Relaxed crystal structures

CdAl4Sb4S (R3m), relaxed in r2SCAN+rVV10:
{"group": "R3m", "cell": {"a": 4.325, "c": 52.529}, "sites": [["Cd", "3a", 0, 0, 0], ["Al", "3a", 0, 0, 0.1961], ["Al", "3a", 0, 0, 0.3936], ["Al", "3a", 0, 0, 0.5973], ["Al", "3a", 0, 0, 0.7948], ["Sb", "3a", 0, 0, 0.1452], ["Sb", "3a", 0, 0, 0.5465], ["Sb", "3a", 0, 0, 0.744], ["Sb", "3a", 0, 0, 0.9475], ["S", "3a", 0, 0, 0.3504]]}

Al2SbP (R3m), relaxed in r2SCAN+rVV10:
{"group": "R3m", "cell": {"a": 4.102, "c": 20.221}, "sites": [["Al", "3a", 0, 0, 0], ["Al", "3a", 0, 0, 0.4843], ["Sb", "3a", 0, 0, 0.8689], ["P", "3a", 0, 0, 0.3671]]}
